Relaxed surfaces of TeMg2O5 (Cmcm)

Miller indices refer to the conventional cell with roughly a = 3.8 Å, b = 9.8 Å, c = 10.1 Å. A slab's termination, or an adsorbate's site, needn't be the most stable one. Unless it was free, the lattice is the bulk crystal's, which may come from another functional.

A (001) slab (8 Mg, 20 O and 4 Te atoms), relaxed in r2SCAN+rVV10:
32
Lattice="3.8688 0 0 1.9344 5.0637 0 0 0 32.7346" pbc="T T F"
O 3.869 1.008 7.379
Mg 1.934 4.237 7.933
O 3.869 3.661 7.981
Te 3.869 1.992 8.918
O 1.934 2.406 9.073
O 3.869 0.389 9.979
O 3.869 2.926 10.636
Mg 1.934 3.588 10.864
Mg 3.869 1.366 12.023
O 1.934 1.945 12.46
O 1.934 4.543 12.576
O 3.869 2.8 13.913
Te 1.934 3.228 13.909
O 1.934 4.549 15.211
O 1.934 1.982 15.387
Mg 3.869 1.403 15.706
Mg 1.934 3.66 17.029
O 3.869 3.081 17.348
O 3.869 0.515 17.523
Te 3.869 1.835 18.826
O 1.934 2.264 18.822
O 3.869 0.521 20.159
O 3.869 3.118 20.275
Mg 1.934 3.698 20.712
Mg 3.869 1.476 21.871
O 1.934 2.137 22.098
O 1.934 4.674 22.756
O 3.869 2.658 23.661
Te 1.934 3.071 23.816
Mg 3.869 0.827 24.802
O 1.934 1.403 24.753
O 1.934 4.056 25.356
